Relaxed point defects in PIn2As (R3m)

Each is one defect in a periodic cell, named by the atoms that it adds and removes. Nearby atoms may have rearranged, and its site needn't be the most stable one. Unless it was free, the lattice is the bulk crystal's, which may come from another functional.

One P vacancy (As12In24P11, charge +3), relaxed in r2SCAN:
47
Lattice="-8.4936 2.4519 -6.9368 -2.1234 -8.5817 -6.9368 -10.6171 1.226 6.9368" pbc="T T T"
In -10.585 -6.128 -10.75
As -10.618 -3.597 -10.398
In -4.723 -7.087 -7.968
In -8.498 -0.551 -7.957
In -14.799 -3.665 -7.747
In -10.634 -3.708 -7.732
In -6.364 -3.674 -7.743
P -8.486 -4.905 -6.967
P -16.925 -4.925 -6.936
P -12.732 -4.931 -6.935
P -10.669 -1.247 -6.92
In -8.503 -4.906 -4.423
In -4.309 -4.93 -4.367
In -16.979 -4.845 -4.393
In -12.732 -4.836 -4.385
In -6.41 -1.277 -4.362
In -19.067 -1.227 -4.385
In -14.857 -1.219 -4.405
In -10.576 -1.249 -4.365
In -12.731 2.494 -4.363
As -14.841 -6.138 -3.533
As -10.642 -6.135 -3.502
As -4.265 -2.474 -3.475
As -12.736 -2.415 -3.476
As -14.826 1.214 -3.474
As -6.284 1.173 -3.453
As -6.407 -6.123 -3.443
As -8.501 -2.485 -3.438
As -16.965 -2.43 -3.442
As -10.651 1.2 -3.45
In -10.118 -5.829 -1.009
In -4.27 -2.472 -0.86
In -12.741 -2.428 -0.866
In -14.843 1.221 -0.864
In -8.447 -2.395 -0.805
In -10.649 1.205 -0.783
In -6.392 1.216 -0.787
P -6.368 -3.677 -0.008
P -14.847 -3.64 0.016
P -10.607 -3.595 0.006
P -16.94 -0.004 0.02
P -12.76 -0.01 0
P -8.51 0.025 0.01
P -4.277 -0.043 0.018
In -12.798 -0.029 2.542
In -8.425 -0.016 2.561
As -10.613 -1.184 3.419

One P vacancy (As12In24P11, charge -3), relaxed in r2SCAN:
47
Lattice="-8.4936 2.4519 -6.9368 -2.1234 -8.5817 -6.9368 -10.6171 1.226 6.9368" pbc="T T T"
As -10.609 -3.883 -10.533
In -10.603 -3.66 -7.851
In -14.907 -3.689 -7.766
In -6.321 -3.652 -7.774
In -3.804 -7.376 -7.396
In -8.293 0.389 -7.392
P -12.741 -4.875 -6.967
P -8.472 -4.892 -7.016
P -10.539 -1.204 -6.993
P -17.044 -4.859 -6.942
In -8.797 2.269 -5.051
In -8.476 -4.892 -4.454
In -16.978 -4.951 -4.364
In -12.755 -4.954 -4.39
In -4.179 -4.892 -4.369
In -19.152 -1.194 -4.359
In -14.859 -1.226 -4.375
In -10.656 -1.25 -4.425
In -6.327 -1.176 -4.372
In -12.784 2.438 -4.426
As -6.537 1.333 -3.596
As -10.577 -6.108 -3.509
As -6.356 -6.122 -3.489
As -16.991 -2.454 -3.477
As -8.483 -2.441 -3.49
As -10.674 1.198 -3.453
As -12.747 -2.486 -3.44
As -4.23 -2.441 -3.422
As -14.895 1.234 -3.442
As -14.835 -6.125 -3.273
In -6.344 1.227 -0.914
In -11.074 -6.394 -0.812
In -8.528 -2.482 -0.83
In -12.687 -2.438 -0.762
In -4.199 -2.424 -0.774
In -10.598 1.236 -0.811
In -14.825 1.263 -0.764
P -4.185 0.057 -0.055
P -10.605 -3.75 -0.001
P -6.358 -3.669 -0.013
P -14.843 -3.612 0.01
P -16.919 -0.018 0.007
P -8.468 -0.014 -0.028
P -12.706 0.02 0.061
In -8.544 0.009 2.547
In -12.69 0.031 2.643
As -10.601 -1.201 3.664

One P vacancy (As12In24P11, charge +1), relaxed in r2SCAN:
47
Lattice="-8.4936 2.4519 -6.9368 -2.1234 -8.5817 -6.9368 -10.6171 1.226 6.9368" pbc="T T T"
In -10.447 -6.018 -11.856
As -10.588 -3.75 -10.437
In -4.572 -7.133 -7.868
In -8.468 -0.431 -7.89
In -10.626 -3.751 -7.779
In -14.892 -3.664 -7.741
In -6.389 -3.702 -7.719
P -17.015 -4.898 -6.894
P -12.759 -4.905 -6.936
P -8.521 -4.924 -6.872
P -10.654 -1.267 -6.945
P -14.853 -1.219 -6.923
In -12.652 -4.874 -4.371
In -14.859 -1.226 -4.357
In -10.598 -1.169 -4.361
In -12.688 2.442 -4.361
In -16.983 -4.914 -4.342
In -8.537 -4.931 -4.275
In -4.221 -4.921 -4.317
In -19.114 -1.213 -4.346
In -6.381 -1.2 -4.326
As -10.426 1.34 -3.634
As -14.796 -6.117 -3.483
As -12.714 -2.418 -3.452
As -4.229 -2.437 -3.489
As -14.826 1.231 -3.455
As -6.429 1.285 -3.512
As -6.371 -6.135 -3.441
As -16.982 -2.45 -3.421
As -8.503 -2.453 -3.443
As -10.661 -6.157 -3.265
In -4.248 -2.452 -0.862
In -10.548 1.268 -0.922
In -6.43 1.253 -0.853
In -8.494 -2.482 -0.805
In -12.691 -2.425 -0.814
In -14.826 1.255 -0.816
In -10.831 -6.25 -0.523
P -10.623 -3.701 0.041
P -14.838 -3.609 0.049
P -16.92 -0.025 0.042
P -12.683 0.039 -0.049
P -8.501 -0.015 -0.005
P -4.296 -0.011 -0.008
In -12.732 0.013 2.52
In -8.423 0.061 2.559
As -10.577 -1.169 3.446

One P vacancy (As12In24P11, charge -1), loosely relaxed in r2SCAN:
47
Lattice="-8.4936 2.4519 -6.9368 -2.1234 -8.5817 -6.9368 -10.6171 1.226 6.9368" pbc="T T T"
In -10.842 -6.049 -12.166
As -10.646 -3.829 -10.483
In -14.855 -3.675 -7.762
In -10.586 -3.622 -7.798
In -6.392 -3.686 -7.743
In -8.249 0.299 -7.558
In -4.108 -7.341 -7.395
P -10.516 -1.135 -6.984
P -16.913 -4.981 -6.859
P -12.724 -4.874 -6.931
P -8.529 -4.931 -6.933
P -14.846 -1.231 -6.933
In -8.512 -4.926 -4.354
In -14.877 -1.24 -4.358
In -10.623 -1.208 -4.421
In -6.349 -1.165 -4.354
In -12.78 2.436 -4.417
In -17.014 -4.988 -4.259
In -12.796 -4.907 -4.346
In -4.212 -4.848 -4.348
In -19.164 -1.248 -4.329
As -10.553 1.289 -3.613
As -6.622 1.36 -3.636
As -6.365 -6.133 -3.468
As -8.497 -2.461 -3.477
As -10.671 -6.185 -3.438
As -17.002 -2.476 -3.449
As -12.727 -2.439 -3.446
As -4.224 -2.397 -3.437
As -14.878 1.219 -3.438
As -14.833 -6.142 -3.241
In -6.433 1.24 -0.944
In -10.546 1.277 -0.909
In -10.59 -6.325 -0.774
In -12.723 -2.452 -0.783
In -8.511 -2.53 -0.839
In -4.2 -2.413 -0.797
In -14.813 1.158 -0.782
P -10.646 -3.805 0.014
P -14.884 -3.581 0.031
P -16.918 -0.058 0.026
P -8.504 -0.054 -0.048
P -12.639 0.02 0.001
P -4.314 0.047 -0.045
In -8.524 -0.049 2.523
In -12.67 0.043 2.602
As -10.595 -1.235 3.585

One P vacancy (As12In24P11, charge +2, atomic moments summing to 0.4 μB), relaxed in r2SCAN:
47
Lattice="-8.4936 2.4519 -6.9368 -2.1234 -8.5817 -6.9368 -10.6171 1.226 6.9368" pbc="T T T"
In -10.566 -6.099 -11.346
As -10.614 -3.662 -10.418
In -4.604 -7.132 -7.882
In -8.48 -0.433 -7.885
In -14.842 -3.66 -7.751
In -10.625 -3.727 -7.765
In -6.385 -3.69 -7.745
P -16.94 -4.932 -6.9
P -12.743 -4.912 -6.938
P -8.503 -4.912 -6.925
P -10.661 -1.255 -6.932
In -12.7 -4.857 -4.384
In -8.502 -4.906 -4.359
In -14.865 -1.227 -4.383
In -10.606 -1.217 -4.365
In -12.73 2.462 -4.365
In -16.969 -4.897 -4.347
In -4.272 -4.913 -4.344
In -19.097 -1.213 -4.349
In -6.392 -1.242 -4.345
As -14.807 -6.14 -3.486
As -4.25 -2.452 -3.472
As -12.736 -2.425 -3.462
As -14.84 1.216 -3.46
As -6.355 1.221 -3.483
As -10.574 1.254 -3.518
As -10.636 -6.141 -3.424
As -6.387 -6.133 -3.446
As -8.507 -2.461 -3.447
As -16.98 -2.447 -3.44
In -4.257 -2.458 -0.852
In -10.398 -6.007 -0.818
In -12.726 -2.424 -0.837
In -8.469 -2.443 -0.814
In -14.832 1.221 -0.836
In -10.593 1.241 -0.844
In -6.413 1.24 -0.829
P -6.365 -3.674 0.001
P -14.849 -3.617 0.035
P -10.618 -3.625 0.035
P -16.928 -0.022 0.032
P -12.714 0.014 -0.018
P -8.502 0 -0.002
P -4.291 -0.021 0.005
In -12.765 -0.013 2.534
In -8.433 0.011 2.551
As -10.598 -1.172 3.451

One P vacancy (As12In24P11, charge -2, atomic moments summing to 0.5 μB), relaxed in r2SCAN:
47
Lattice="-8.4936 2.4519 -6.9368 -2.1234 -8.5817 -6.9368 -10.6171 1.226 6.9368" pbc="T T T"
In -10.698 -6.174 -12.506
As -10.604 -3.95 -10.561
In -10.609 -3.729 -7.866
In -14.843 -3.681 -7.754
In -6.37 -3.679 -7.727
In -4.108 -7.369 -7.461
In -8.435 0.131 -7.466
P -10.627 -1.291 -6.987
P -16.929 -4.919 -6.878
P -12.724 -4.922 -6.937
P -8.515 -4.919 -6.917
P -14.86 -1.224 -6.932
In -14.877 -1.236 -4.355
In -10.643 -1.203 -4.415
In -6.332 -1.154 -4.354
In -12.736 2.422 -4.413
In -17.003 -4.97 -4.286
In -12.749 -4.934 -4.347
In -8.515 -4.918 -4.321
In -4.161 -4.906 -4.35
In -19.176 -1.208 -4.288
As -10.469 1.314 -3.668
As -6.599 1.37 -3.629
As -6.349 -6.135 -3.466
As -8.491 -2.433 -3.471
As -4.219 -2.434 -3.452
As -17.003 -2.462 -3.437
As -12.736 -2.455 -3.44
As -14.865 1.23 -3.441
As -10.647 -6.15 -3.324
As -14.834 -6.132 -3.282
In -10.576 1.25 -0.956
In -6.415 1.255 -0.934
In -12.738 -2.434 -0.78
In -8.488 -2.437 -0.822
In -4.224 -2.436 -0.807
In -14.846 1.218 -0.78
In -10.682 -6.173 -0.585
P -14.875 -3.611 0.025
P -16.937 -0.043 0.021
P -12.677 0.036 -0.004
P -8.504 0.017 -0.002
P -4.312 0.028 -0.048
P -10.601 -3.625 0.058
In -12.681 0.039 2.599
In -8.525 0.002 2.586
As -10.607 -1.199 3.649

One P vacancy (As12In24P11, charge -4, atomic moments summing to 0.6 μB), relaxed in r2SCAN:
47
Lattice="-8.4936 2.4519 -6.9368 -2.1234 -8.5817 -6.9368 -10.6171 1.226 6.9368" pbc="T T T"
In -10.714 -6.19 -11.982
As -10.589 -3.824 -10.474
In -14.871 -3.703 -7.76
In -10.595 -3.651 -7.809
In -6.281 -3.63 -7.721
In -3.765 -7.595 -7.472
In -8.463 0.532 -7.468
P -17.004 -4.865 -6.961
P -12.718 -4.907 -6.955
P -8.458 -4.882 -6.983
P -10.58 -1.213 -6.974
In -12.741 -4.965 -4.381
In -16.965 -4.946 -4.39
In -8.501 -4.906 -4.414
In -4.172 -4.912 -4.406
In -19.138 -1.184 -4.385
In -14.874 -1.234 -4.371
In -10.651 -1.207 -4.412
In -6.34 -1.158 -4.411
In -12.746 2.419 -4.412
As -6.348 -6.126 -3.486
As -16.999 -2.459 -3.455
As -4.251 -2.452 -3.453
As -8.482 -2.431 -3.489
As -14.89 1.235 -3.45
As -10.577 1.254 -3.483
As -6.48 1.322 -3.537
As -10.592 -6.116 -3.414
As -12.743 -2.48 -3.45
As -14.85 -6.134 -3.334
In -6.333 1.233 -0.874
In -12.725 -2.484 -0.769
In -8.521 -2.447 -0.826
In -4.227 -2.441 -0.784
In -10.632 1.214 -0.842
In -14.882 1.251 -0.77
In -11.059 -6.384 -0.646
P -14.839 -3.752 -0.028
P -10.592 -3.714 -0.021
P -6.376 -3.68 -0.012
P -12.753 -0.009 0.019
P -8.481 0.019 -0.019
P -4.215 0.026 -0.037
P -17.038 0.054 -0.033
In -12.706 0.023 2.596
In -8.547 0.028 2.555
As -10.615 -1.209 3.603

One As vacancy (As11In24P12, charge +3), relaxed in r2SCAN:
47
Lattice="-8.4936 2.4519 -6.9368 -2.1234 -8.5817 -6.9368 -10.6171 1.226 6.9368" pbc="T T T"
In -10.616 -6.131 -11.28
As -10.628 -3.676 -10.396
In -6.366 -3.676 -7.805
In -14.868 -3.629 -7.757
In -10.611 -3.625 -7.768
In -4.235 -7.323 -7.717
In -8.461 -0.01 -7.721
P -12.725 -4.908 -7.01
P -8.511 -4.914 -7.008
P -10.611 -1.197 -6.97
P -16.937 -4.934 -6.927
P -4.277 -4.899 -6.933
P -6.383 -1.255 -6.933
P -14.838 -1.208 -6.927
P -8.502 2.444 -6.928
In -13.129 -4.669 -4.563
In -8.116 -4.677 -4.562
In -4.245 -4.903 -4.378
In -14.865 -1.223 -4.368
In -10.633 -1.181 -4.444
In -6.371 -1.226 -4.378
In -12.714 2.43 -4.44
In -16.97 -4.932 -4.337
In -19.13 -1.2 -4.339
As -16.993 -2.453 -3.49
As -4.267 -2.462 -3.462
As -10.617 1.231 -3.456
As -6.37 1.215 -3.459
As -14.839 -6.203 -3.428
As -6.373 -6.181 -3.448
As -12.706 -2.416 -3.425
As -8.548 -2.417 -3.448
As -14.818 1.243 -3.424
In -12.787 -2.478 -0.784
In -8.458 -2.48 -0.82
In -4.234 -2.441 -0.837
In -14.906 1.191 -0.783
In -10.653 1.204 -0.825
In -6.321 1.205 -0.831
In -10.594 -6.124 -0.281
P -8.489 0.015 -0.07
P -10.618 -3.628 0.008
P -12.758 -0.014 -0.041
P -4.218 -0.005 -0.031
In -8.489 -0.451 2.378
In -12.797 -0.033 2.485
As -10.67 -1.172 3.507

One As vacancy (As11In24P12, charge -3), relaxed in r2SCAN:
47
Lattice="-8.4936 2.4519 -6.9368 -2.1234 -8.5817 -6.9368 -10.6171 1.226 6.9368" pbc="T T T"
In -10.543 -6.089 -11.275
As -10.678 -3.579 -10.441
In -4.249 -7.382 -7.767
In -14.883 -3.735 -7.766
In -10.685 -3.692 -7.795
In -6.387 -3.685 -7.825
In -8.52 0.008 -7.769
P -8.524 -4.92 -7.079
P -17.074 -4.88 -6.985
P -10.627 -1.238 -6.916
P -8.528 2.429 -6.883
P -12.745 -4.885 -6.814
In -9.105 -5.25 -4.546
In -16.877 -4.963 -4.431
In -4.396 -4.906 -4.398
In -6.447 -1.35 -4.398
In -14.879 -1.233 -4.399
In -19.113 -1.1 -4.433
In -10.6 -1.209 -4.315
In -12.714 2.464 -4.315
In -12.089 -4.936 -4.084
As -6.61 -6.067 -3.507
As -14.633 -6.038 -3.477
As -8.559 -2.686 -3.507
As -17.031 -2.474 -3.527
As -12.762 -2.424 -3.451
As -4.225 -2.438 -3.455
As -6.311 1.128 -3.499
As -14.847 1.196 -3.45
As -10.56 1.258 -3.395
In -10.804 -6.242 -1.334
In -6.415 1.174 -0.854
In -4.263 -2.462 -0.792
In -12.715 -2.426 -0.807
In -8.557 -2.439 -0.829
In -14.826 1.238 -0.806
In -10.564 1.255 -0.733
P -10.644 -3.766 -0.051
P -14.889 -3.668 -0.027
P -6.401 -3.693 -0.026
P -16.991 -0.023 -0.028
P -4.26 -0.002 0.02
P -12.719 0.012 0.055
P -8.479 -0.013 0.126
In -12.653 0.052 2.627
In -8.197 0.578 2.859
As -10.424 -1.073 3.458

One As vacancy (As11In24P12, charge +1), loosely relaxed in r2SCAN:
47
Lattice="-8.4936 2.4519 -6.9368 -2.1234 -8.5817 -6.9368 -10.6171 1.226 6.9368" pbc="T T T"
In -10.509 -6.067 -11.283
As -10.664 -3.586 -10.434
In -4.236 -7.344 -7.76
In -14.837 -3.654 -7.773
In -10.577 -3.651 -7.798
In -6.427 -3.712 -7.72
In -8.482 0.004 -7.749
P -16.938 -4.93 -6.96
P -12.687 -4.894 -6.977
P -4.273 -4.9 -6.952
P -6.381 -1.252 -6.955
P -8.548 -4.933 -6.894
P -14.85 -1.218 -6.927
P -10.595 -1.21 -6.933
In -16.903 -4.927 -4.37
In -12.534 -4.912 -4.416
In -4.385 -4.899 -4.398
In -14.891 -1.257 -4.374
In -6.431 -1.343 -4.402
In -10.571 -1.195 -4.358
In -19.099 -1.148 -4.366
In -12.698 2.495 -4.363
In -9.062 -5.198 -4.307
As -14.707 -6.146 -3.482
As -6.59 -6.077 -3.472
As -8.556 -2.636 -3.472
As -12.711 -2.45 -3.469
As -6.308 1.145 -3.502
As -14.837 1.236 -3.469
As -10.55 1.274 -3.491
As -17.033 -2.476 -3.443
As -4.258 -2.456 -3.439
In -10.603 1.248 -0.856
In -6.325 1.25 -0.864
In -12.775 -2.446 -0.837
In -8.459 -2.443 -0.838
In -4.224 -2.439 -0.784
In -14.881 1.194 -0.835
In -10.575 -6.102 -0.516
P -8.467 0.044 -0.06
P -12.72 -7.342 -0.013
P -10.616 -3.617 -0.018
P -12.73 0.011 -0.047
P -4.221 0.015 -0.001
In -12.776 -0.002 2.507
In -8.423 0.062 2.489
As -10.59 -1.094 3.465

One As vacancy (As11In24P12, charge -1), relaxed in r2SCAN:
47
Lattice="-8.4936 2.4519 -6.9368 -2.1234 -8.5817 -6.9368 -10.6171 1.226 6.9368" pbc="T T T"
In -10.502 -6.066 -11.292
As -10.669 -3.573 -10.448
In -4.263 -7.335 -7.803
In -14.846 -3.677 -7.842
In -10.652 -3.68 -7.796
In -8.484 -0.023 -7.803
In -6.471 -3.735 -7.714
P -16.959 -4.948 -6.979
P -8.615 -4.97 -6.893
P -12.748 -4.88 -6.914
P -4.291 -4.894 -6.949
P -6.382 -1.269 -6.95
P -10.605 -1.22 -6.941
In -16.874 -4.961 -4.377
In -4.405 -4.904 -4.381
In -6.444 -1.368 -4.38
In -14.936 -1.267 -4.388
In -19.106 -1.094 -4.379
In -9.297 -5.357 -4.326
In -12.259 -4.826 -4.296
In -10.572 -1.202 -4.345
In -12.701 2.481 -4.342
As -14.616 -6.052 -3.505
As -6.648 -6.055 -3.538
As -8.569 -2.723 -3.531
As -17.08 -2.502 -3.453
As -12.771 -2.367 -3.48
As -4.217 -2.439 -3.458
As -6.306 1.125 -3.51
As -14.808 1.159 -3.481
As -10.528 1.279 -3.474
In -12.794 -2.406 -0.853
In -8.483 -2.432 -0.898
In -14.85 1.154 -0.854
In -6.384 1.202 -0.858
In -4.248 -2.455 -0.796
In -10.555 1.262 -0.814
In -10.608 -6.126 -0.556
P -6.393 -3.691 -0.015
P -10.642 -3.632 -0.043
P -12.701 0.022 0.016
P -8.472 -0.011 0.023
P -4.236 0.004 -0.003
In -12.665 0.043 2.583
In -8.185 0.386 2.646
As -10.425 -1.047 3.433
P -10.63 1.221 6.912

One As vacancy (As11In24P12, charge +2, atomic moments summing to 0.4 μB), relaxed in r2SCAN:
47
Lattice="-8.4936 2.4519 -6.9368 -2.1234 -8.5817 -6.9368 -10.6171 1.226 6.9368" pbc="T T T"
In -10.554 -6.094 -11.298
As -10.644 -3.63 -10.42
In -14.846 -3.651 -7.762
In -10.582 -3.641 -7.787
In -4.242 -7.338 -7.731
In -6.395 -3.692 -7.745
In -8.476 -0.004 -7.734
P -12.698 -4.901 -7
P -10.605 -1.209 -6.951
P -16.937 -4.929 -6.949
P -8.524 -4.921 -6.937
P -4.273 -4.9 -6.942
P -14.848 -1.219 -6.928
P -6.381 -1.25 -6.943
In -12.936 -4.739 -4.504
In -8.61 -4.973 -4.375
In -16.962 -4.919 -4.365
In -4.308 -4.893 -4.392
In -6.393 -1.29 -4.391
In -19.113 -1.187 -4.365
In -14.894 -1.241 -4.379
In -10.585 -1.186 -4.402
In -12.696 2.462 -4.399
As -6.441 -6.136 -3.454
As -17.014 -2.465 -3.455
As -8.538 -2.511 -3.454
As -6.344 1.176 -3.484
As -10.572 1.255 -3.478
As -14.815 -6.174 -3.447
As -4.256 -2.457 -3.447
As -12.71 -2.395 -3.437
As -14.805 1.227 -3.435
In -6.323 1.239 -0.852
In -12.775 -2.46 -0.8
In -8.459 -2.453 -0.824
In -4.232 -2.442 -0.806
In -14.885 1.193 -0.799
In -10.622 1.222 -0.846
In -10.577 -6.111 -0.481
P -8.471 0.032 -0.062
P -12.728 -7.349 -0.018
P -10.611 -3.627 -0.011
P -12.736 -0.002 -0.039
P -4.228 0.004 -0.013
In -8.45 -0.234 2.437
In -12.78 -0.017 2.501
As -10.632 -1.15 3.487

One As vacancy (As11In24P12, charge -2, atomic moments summing to 0.6 μB), loosely relaxed in r2SCAN:
47
Lattice="-8.4936 2.4519 -6.9368 -2.1234 -8.5817 -6.9368 -10.6171 1.226 6.9368" pbc="T T T"
In -10.512 -6.069 -11.311
As -10.67 -3.58 -10.437
In -4.265 -7.368 -7.784
In -14.873 -3.725 -7.763
In -10.676 -3.686 -7.783
In -6.42 -3.706 -7.77
In -8.513 -0.006 -7.785
P -17.059 -4.896 -7.002
P -8.566 -4.944 -6.985
P -4.277 -4.897 -6.959
P -6.381 -1.256 -6.962
P -10.622 -1.23 -6.925
P -12.734 -4.89 -6.823
In -9.098 -5.26 -4.417
In -16.895 -4.953 -4.427
In -4.387 -4.902 -4.395
In -6.441 -1.354 -4.398
In -14.904 -1.249 -4.392
In -19.108 -1.112 -4.422
In -10.599 -1.197 -4.327
In -12.708 2.457 -4.329
In -12.156 -4.911 -4.117
As -6.592 -6.08 -3.496
As -14.649 -6.043 -3.491
As -8.566 -2.676 -3.502
As -17.054 -2.488 -3.489
As -12.767 -2.399 -3.46
As -4.224 -2.439 -3.456
As -6.314 1.127 -3.502
As -14.832 1.178 -3.46
As -10.532 1.277 -3.433
In -10.736 -6.189 -1.208
In -4.264 -2.464 -0.793
In -12.739 -2.413 -0.824
In -8.542 -2.442 -0.832
In -14.832 1.213 -0.823
In -6.407 1.18 -0.849
In -10.555 1.261 -0.762
P -10.651 -3.737 -0.059
P -6.402 -3.696 -0.018
P -12.71 0.02 0.037
P -4.256 -0.004 0.01
P -0.023 -0.011 -0.009
P -8.477 -0.007 0.102
In -12.659 0.05 2.605
In -8.201 0.508 2.8
As -10.432 -1.072 3.445

One As vacancy (As11In24P12, charge -4, atomic moments summing to 0.6 μB), relaxed in r2SCAN:
47
Lattice="-8.4936 2.4519 -6.9368 -2.1234 -8.5817 -6.9368 -10.6171 1.226 6.9368" pbc="T T T"
In -10.616 -6.132 -11.313
As -10.639 -3.641 -10.427
In -4.254 -7.39 -7.768
In -14.851 -3.724 -7.764
In -10.656 -3.717 -7.774
In -6.379 -3.684 -7.81
In -8.528 0.011 -7.769
P -17.038 -4.867 -6.969
P -8.496 -4.907 -7.001
P -14.884 -1.237 -6.934
P -10.631 -1.249 -6.917
P -8.5 2.447 -6.919
P -12.739 -4.903 -6.844
In -9.027 -5.201 -4.4
In -16.905 -4.941 -4.418
In -4.329 -4.917 -4.388
In -6.424 -1.289 -4.39
In -19.104 -1.135 -4.418
In -10.626 -1.268 -4.313
In -14.804 -1.191 -4.343
In -12.785 2.469 -4.313
In -12.076 -5.165 -4.122
As -14.706 -6.056 -3.472
As -6.53 -6.061 -3.498
As -12.744 -2.578 -3.489
As -8.513 -2.615 -3.493
As -16.991 -2.452 -3.516
As -4.232 -2.442 -3.462
As -6.347 1.188 -3.49
As -14.977 1.287 -3.491
As -10.633 1.218 -3.434
In -10.706 -6.182 -1.36
In -4.267 -2.465 -0.796
In -12.692 -2.442 -0.845
In -8.529 -2.417 -0.823
In -10.578 1.248 -0.774
In -6.423 1.208 -0.838
In -14.833 1.265 -0.846
P -14.865 -3.672 -0.021
P -10.613 -3.74 -0.032
P -16.984 -0.006 -0.025
P -12.737 0.005 0.024
P -4.273 -0.001 0.019
P -8.491 0.002 0.095
In -12.674 0.04 2.614
In -8.394 0.703 2.822
As -10.477 -1.127 3.464

One In vacancy (As12In23P12, charge -3), relaxed in r2SCAN:
47
Lattice="-8.4936 2.4519 -6.9368 -2.1234 -8.5817 -6.9368 -10.6171 1.226 6.9368" pbc="T T T"
P -10.617 -6.135 -13.663
As -10.571 -4.124 -10.502
In -10.59 -3.655 -7.905
In -14.864 -3.699 -7.764
In -4.146 -7.429 -7.739
In -6.349 -3.671 -7.715
In -8.502 0.115 -7.737
P -12.715 -4.916 -6.978
P -17.007 -4.891 -6.921
P -8.491 -4.905 -6.944
P -4.234 -4.941 -6.908
P -10.602 -1.23 -6.939
P -6.39 -1.205 -6.907
In -12.756 -4.92 -4.421
In -8.463 -4.892 -4.386
In -14.858 -1.228 -4.369
In -17.136 -4.964 -4.313
In -4.071 -5.006 -4.301
In -19.231 -1.333 -4.313
In -10.622 -1.084 -4.343
In -6.366 -1.03 -4.3
In -12.617 2.37 -4.344
As -10.321 1.393 -3.582
As -6.73 1.482 -3.566
As -14.904 -6.117 -3.473
As -10.613 -6.131 -3.478
As -6.337 -6.149 -3.48
As -12.713 -2.462 -3.468
As -4.276 -2.474 -3.491
As -8.489 -2.422 -3.48
As -14.856 1.248 -3.468
As -16.982 -2.456 -3.448
In -10.633 1.211 -0.981
In -6.335 1.235 -0.968
In -10.723 -6.196 -0.801
In -12.741 -2.479 -0.802
In -8.509 -2.448 -0.827
In -4.213 -2.434 -0.84
In -14.882 1.23 -0.803
P -10.612 -3.71 0.017
P -6.363 -3.677 -0.012
P -12.74 -0.005 -0.011
P -8.487 0.021 -0.04
P -4.241 0.011 -0.003
In -8.513 -0.011 2.517
In -12.742 -0.008 2.569
As -10.62 -1.277 3.466

One interstitial P atom (As12In24P13, charge +1), loosely relaxed in r2SCAN:
49
Lattice="-8.4936 2.4519 -6.9368 -2.1234 -8.5817 -6.9368 -10.6171 1.226 6.9368" pbc="T T T"
In -10.726 -6.315 -11.111
As -10.673 -3.774 -10.446
In -10.733 -3.727 -7.81
In -6.363 -3.745 -7.818
In -15.055 -3.605 -7.827
In -8.537 -0.269 -7.781
In -4.127 -7.428 -7.701
P -4.244 -4.959 -6.955
P -12.931 -4.881 -7.012
P -8.527 -4.865 -7.036
P -17.177 -5.046 -6.866
P -10.706 -1.317 -6.942
P -6.383 -1.341 -6.936
P -8.508 2.09 -6.78
P -19.282 -4.361 -6.314
In -12.847 -4.859 -4.475
In -8.469 -4.848 -4.513
In -19.144 -1.372 -4.465
In -4.277 -4.949 -4.391
In -10.68 -1.283 -4.392
In -6.378 -1.265 -4.382
In -14.932 -1.229 -4.423
In -12.788 2.432 -4.378
In -16.928 -5.036 -4.262
As -10.647 -6.074 -3.706
As -6.441 -6.138 -3.512
As -17.001 -2.53 -3.516
As -12.824 -2.455 -3.48
As -8.524 -2.441 -3.484
As -14.906 1.203 -3.466
As -14.783 -6.232 -3.401
As -4.285 -2.515 -3.446
As -10.765 1.123 -3.374
As -6.368 1.144 -3.386
In -10.57 -5.31 -1.297
In -8.407 -2.187 -0.864
In -4.278 -2.47 -0.818
In -12.859 -2.339 -0.846
In -14.946 1.138 -0.843
In -10.709 1.221 -0.756
In -6.309 1.245 -0.763
P -6.444 -3.629 -0.034
P -10.583 -3.2 -0.031
P -4.19 -0.025 0.014
P -12.83 0.035 0.06
P -8.493 0.164 0.058
In -12.771 -0.092 2.605
In -8.563 -0.07 2.612
As -10.656 -1.363 3.468

One interstitial P atom (As12In24P13, charge +3), loosely relaxed in r2SCAN:
49
Lattice="-8.4936 2.4519 -6.9368 -2.1234 -8.5817 -6.9368 -10.6171 1.226 6.9368" pbc="T T T"
In -10.715 -6.186 -11.367
As -10.38 -3.814 -10.308
In -4.236 -7.385 -7.8
In -8.505 0.019 -7.799
In -10.638 -3.714 -7.688
In -14.859 -3.609 -7.681
In -6.334 -3.663 -7.538
P -12.773 -4.933 -6.979
P -10.61 -1.239 -7.016
P -16.974 -4.857 -6.933
P -8.515 -4.918 -6.891
P -14.842 -1.217 -6.813
In -3.832 -5.089 -4.471
In -10.62 -1.247 -4.491
In -6.327 -0.777 -4.465
In -12.76 2.465 -4.489
In -8.871 -5.12 -4.405
In -12.869 -4.959 -4.435
In -16.941 -4.748 -4.385
In -18.952 -1.268 -4.383
P -6.348 -3.665 -4.347
In -14.742 -1.159 -4.252
As -14.972 -6.197 -3.485
As -12.645 -2.535 -3.462
As -10.677 1.192 -3.469
As -14.885 1.346 -3.459
As -10.864 -6.277 -3.365
As -6.366 -5.922 -3.442
As -4.418 -2.553 -3.44
As -8.315 -2.544 -3.443
As -6.369 1.501 -3.373
As -16.864 -2.382 -3.296
In -12.662 -2.491 -0.836
In -10.647 1.204 -0.828
In -6.408 1.223 -0.752
In -14.854 1.302 -0.832
In -10.631 -6.142 -0.736
In -8.429 -2.486 -0.747
In -4.287 -2.479 -0.74
P -12.78 -0.029 -0.095
P -4.254 0.009 -0.077
P -14.78 -3.723 -0.042
P -10.564 -3.698 0.006
P -8.53 -0.018 -0.044
P -0.025 -0.017 -0.012
P -16.98 0.084 -0.035
In -12.764 -0.015 2.414
In -8.601 -0.09 2.5
As -10.727 -1.289 3.452
